Relaxed point defects in CdS (Fm-3m)

Each is one defect in a periodic cell, named by the atoms that it adds and removes. Nearby atoms may have rearranged, and its site needn't be the most stable one. Unless it was free, the lattice is the bulk crystal's, which may come from another functional.

One S vacancy (Cd27S26, charge +2), loosely relaxed in r2SCAN+rVV10:
53
Lattice="-8.143 0 8.143 0 8.143 8.143 -8.143 8.143 0" pbc="T T T"
Cd -5.427 2.716 2.712
S -2.748 2.717 2.71
Cd -0.147 2.709 2.724
S -5.426 5.395 2.71
Cd -5.431 7.991 2.71
S -8.117 8.174 2.704
S -5.43 2.707 5.391
Cd -2.713 2.715 5.423
S -8.149 5.403 5.416
Cd -5.433 5.426 5.424
S -2.72 5.419 5.406
Cd -0.014 5.445 5.441
S -10.869 8.148 5.413
Cd -8.161 8.127 5.435
S -5.44 8.183 5.354
S -8.088 10.859 5.375
Cd -5.448 10.863 5.571
Cd -5.406 2.717 7.987
Cd -10.849 2.713 8.137
Cd -13.563 5.435 8.141
Cd -8.136 5.427 8.14
Cd -2.699 5.445 8.117
Cd -10.839 8.13 8.124
S -8.113 8.146 8.146
Cd -5.421 8.142 8.139
S -2.735 8.157 8.127
Cd -8.142 10.859 8.14
S -8.085 2.708 8.201
S -10.852 5.417 8.152
S -5.423 5.366 8.174
S -13.562 8.213 8.214
S -10.879 10.856 8.166
S -5.421 10.861 8.172
S -8.131 13.571 8.152
Cd -10.856 5.428 10.849
Cd -2.714 8.142 10.841
Cd -10.707 10.854 10.828
S -10.922 13.515 10.834
S -8.074 5.378 10.863
Cd -5.427 5.578 10.856
Cd -8.145 8.142 10.861
S -10.888 8.186 10.852
S -5.429 8.179 10.852
S -8.107 10.857 10.859
Cd -8.144 13.568 10.856
S -10.945 10.861 13.49
S -13.575 13.553 13.543
Cd -10.858 8.14 13.563
Cd -5.435 8.143 13.569
S -8.137 8.164 13.571
Cd -8.142 10.854 13.566
Cd -10.857 13.575 13.565
Cd -8.145 8.139 16.276

One Cd vacancy (Cd26S27, charge -2), relaxed in r2SCAN+rVV10:
53
Lattice="-8.143 0 8.143 0 8.143 8.143 -8.143 8.143 0" pbc="T T T"
Cd -5.474 5.471 0.002
S -2.732 2.734 2.726
Cd -0.002 2.666 2.667
S -5.419 5.425 2.725
Cd -8.145 5.474 2.671
Cd -5.474 8.141 2.674
S -8.156 8.144 2.81
S -5.417 2.735 5.419
Cd -10.854 5.431 5.434
S -8.151 5.406 5.406
Cd -5.442 5.437 5.439
S -2.727 5.424 5.422
S -10.886 8.141 5.401
Cd -8.153 8.141 5.408
S -5.416 8.141 5.411
Cd -10.854 10.849 5.433
Cd -5.442 10.843 5.438
S -8.149 10.878 5.406
Cd -0.005 5.472 5.476
Cd -2.675 8.14 5.472
Cd -5.477 2.668 8.145
S -8.145 2.797 8.143
S -10.877 5.406 8.14
Cd -8.144 5.398 8.144
S -5.416 5.408 8.144
Cd -2.671 5.473 8.142
S -13.483 8.142 8.138
Cd -10.883 8.142 8.135
S -8.146 8.142 8.141
Cd -5.402 8.139 8.15
Cd -2.671 10.81 8.141
S -10.879 10.878 8.142
Cd -8.145 10.882 8.142
S -5.409 10.874 8.144
S -8.143 13.483 8.146
S -2.802 8.14 8.152
Cd -10.85 5.436 10.848
Cd -2.667 8.141 10.808
Cd -10.851 10.846 10.848
S -8.143 5.403 10.877
Cd -5.438 5.431 10.852
S -10.875 8.14 10.878
Cd -8.137 8.14 10.879
S -5.405 8.14 10.88
Cd -5.437 10.849 10.852
S -13.566 10.858 10.866
S -8.14 10.877 10.881
S -10.876 13.549 10.868
S -8.134 8.139 13.479
Cd -8.148 10.811 13.619
S -10.87 10.856 13.562
S -13.559 13.546 13.559
Cd -13.621 16.283 13.621

One interstitial S atom (Cd27S28, charge -2), relaxed in r2SCAN+rVV10:
55
Lattice="-8.143 0 8.143 0 8.143 8.143 -8.143 8.143 0" pbc="T T T"
Cd -2.702 2.699 0.03
Cd -5.453 5.452 0.052
Cd -2.691 0.019 2.691
S -2.732 2.747 2.721
Cd -0.019 2.698 2.701
S -5.414 5.43 2.721
Cd -8.085 5.456 2.682
Cd -5.444 8.065 2.696
S -8.168 8.167 2.724
Cd -8.119 2.698 5.44
S -5.411 2.742 5.412
S -8.13 5.428 5.433
S -2.731 5.429 5.405
Cd -8.145 8.144 5.408
Cd -2.701 8.083 5.439
S -10.854 8.151 5.429
Cd -10.85 10.843 5.439
S -8.172 10.85 5.444
Cd -5.45 0.019 5.452
Cd -5.443 5.435 5.452
Cd -10.785 5.515 5.486
Cd -0.04 5.453 5.452
S -5.458 8.114 5.455
Cd -5.519 10.782 5.511
Cd -8.143 0.016 8.135
S -8.139 2.731 8.142
Cd -5.439 2.693 8.129
S -10.853 5.431 8.148
Cd -8.144 5.412 8.142
S -5.418 5.415 8.145
Cd -2.685 5.452 8.11
Cd -10.873 8.142 8.143
S -8.135 8.125 8.144
Cd -5.412 8.144 8.141
S -13.556 8.166 8.122
S -10.834 10.847 8.126
Cd -8.144 10.877 8.143
S -8.155 13.574 8.132
S -2.734 8.154 8.155
S -5.452 10.85 8.165
S -13.804 10.53 10.633
S -10.578 13.781 10.618
Cd -10.83 5.442 10.835
Cd -5.503 5.529 10.781
S -10.826 8.12 10.828
Cd -10.788 10.808 10.791
S -8.117 10.846 10.837
S -8.144 5.421 10.86
Cd -8.144 8.146 10.87
S -5.422 8.148 10.862
Cd -5.436 10.838 10.85
S -12.246 12.231 12.221
S -8.131 8.161 13.55
S -10.621 10.559 13.817
S -13.834 13.794 13.857

One interstitial Cd atom (Cd28S27, charge +2), relaxed in r2SCAN+rVV10:
55
Lattice="-8.143 0 8.143 0 8.143 8.143 -8.143 8.143 0" pbc="T T T"
Cd -5.424 5.446 0.044
Cd -8.141 8.137 0.004
Cd -2.693 2.712 0.072
Cd -2.702 0.01 2.705
Cd -0.042 2.715 2.693
S -2.708 2.753 2.709
Cd -8.117 5.447 2.716
S -5.399 5.485 2.746
S -8.178 8.095 2.721
Cd -5.434 8.142 2.707
Cd -5.374 2.762 2.774
Cd -5.442 0.014 5.437
Cd -8.09 2.718 5.449
S -5.45 2.757 5.422
Cd -2.786 2.773 5.351
Cd -0.023 5.447 5.428
S -8.157 5.455 5.434
Cd -5.448 5.464 5.417
S -2.745 5.489 5.399
Cd -8.172 8.139 5.414
Cd -2.714 8.123 5.437
S -10.904 8.215 5.379
S -5.446 8.191 5.434
S -8.284 10.907 5.362
Cd -10.732 5.675 5.609
Cd -5.849 10.669 5.838
S -10.935 10.906 7.977
Cd -5.455 2.714 8.088
Cd -8.144 5.424 8.145
Cd -2.719 5.447 8.104
S -5.471 5.462 8.094
S -13.553 8.09 8.106
Cd -10.87 8.137 8.118
S -8.167 8.234 8.125
Cd -8.139 10.879 8.14
S -8.136 13.523 8.145
S -8.126 2.681 8.159
S -10.823 5.449 8.187
Cd -5.424 8.139 8.168
S -2.715 8.081 8.205
S -5.372 10.889 8.279
Cd -10.452 10.653 10.402
Cd -5.548 5.62 10.7
S -13.732 10.748 10.683
S -10.882 13.488 10.835
Cd -10.845 5.459 10.867
S -8.146 5.453 10.852
Cd -8.115 8.133 10.871
S -10.841 8.183 10.856
S -5.407 8.191 10.883
S -8.024 10.894 10.911
Cd -12.156 11.799 12.248
S -8.08 8.077 13.584
S -13.531 13.478 13.589
S -10.646 10.687 13.804

S in place of one Cd atom (Cd26S28, charge +2), loosely relaxed in r2SCAN+rVV10:
54
Lattice="-8.143 0 8.143 0 8.143 8.143 -8.143 8.143 0" pbc="T T T"
Cd -2.811 2.819 0.014
S -0.292 0.266 0.295
S -8.203 8.196 2.365
S -2.704 2.719 2.716
Cd -2.723 5.433 2.717
S -5.452 5.453 2.71
Cd -0.011 2.826 2.819
S -5.415 2.676 5.413
S -8.142 5.419 5.413
Cd -5.407 5.401 5.393
S -10.735 8.143 5.401
S -8.116 10.843 5.418
Cd -10.843 10.863 5.442
S -2.72 5.458 5.487
S -5.464 8.136 5.464
Cd -8.123 8.148 5.583
S -10.77 5.397 8.131
S -5.501 5.397 8.116
Cd -8.144 5.573 8.137
S -13.482 8.101 8.109
Cd -5.582 8.149 8.111
Cd -13.502 10.812 8.12
S -5.399 10.853 8.111
Cd -10.821 13.489 8.141
S -8.115 13.521 8.125
S -8.167 2.374 8.165
Cd -10.901 8.141 8.151
S -8.227 8.238 8.223
S -2.37 8.207 8.199
S -10.858 10.849 8.158
Cd -8.147 10.925 8.152
S -5.407 8.146 10.71
S -8.142 5.41 10.814
Cd -5.427 5.412 10.834
Cd -13.501 8.131 10.8
S -13.608 10.802 10.828
Cd -5.442 10.864 10.839
Cd -8.147 13.491 10.82
S -10.84 13.604 10.797
S -10.871 8.117 10.872
Cd -8.15 8.149 10.894
Cd -10.864 10.853 10.867
S -8.149 10.859 10.853
Cd -2.848 8.145 10.983
Cd -10.798 8.132 13.502
S -8.101 8.114 13.484
Cd -8.121 10.821 13.498
S -13.495 13.575 13.505
S -10.828 10.805 13.591
Cd -13.548 10.866 13.551
Cd -16.257 13.604 13.607
Cd -10.836 13.554 13.566
Cd -13.612 16.264 13.617
Cd -13.604 13.596 16.256
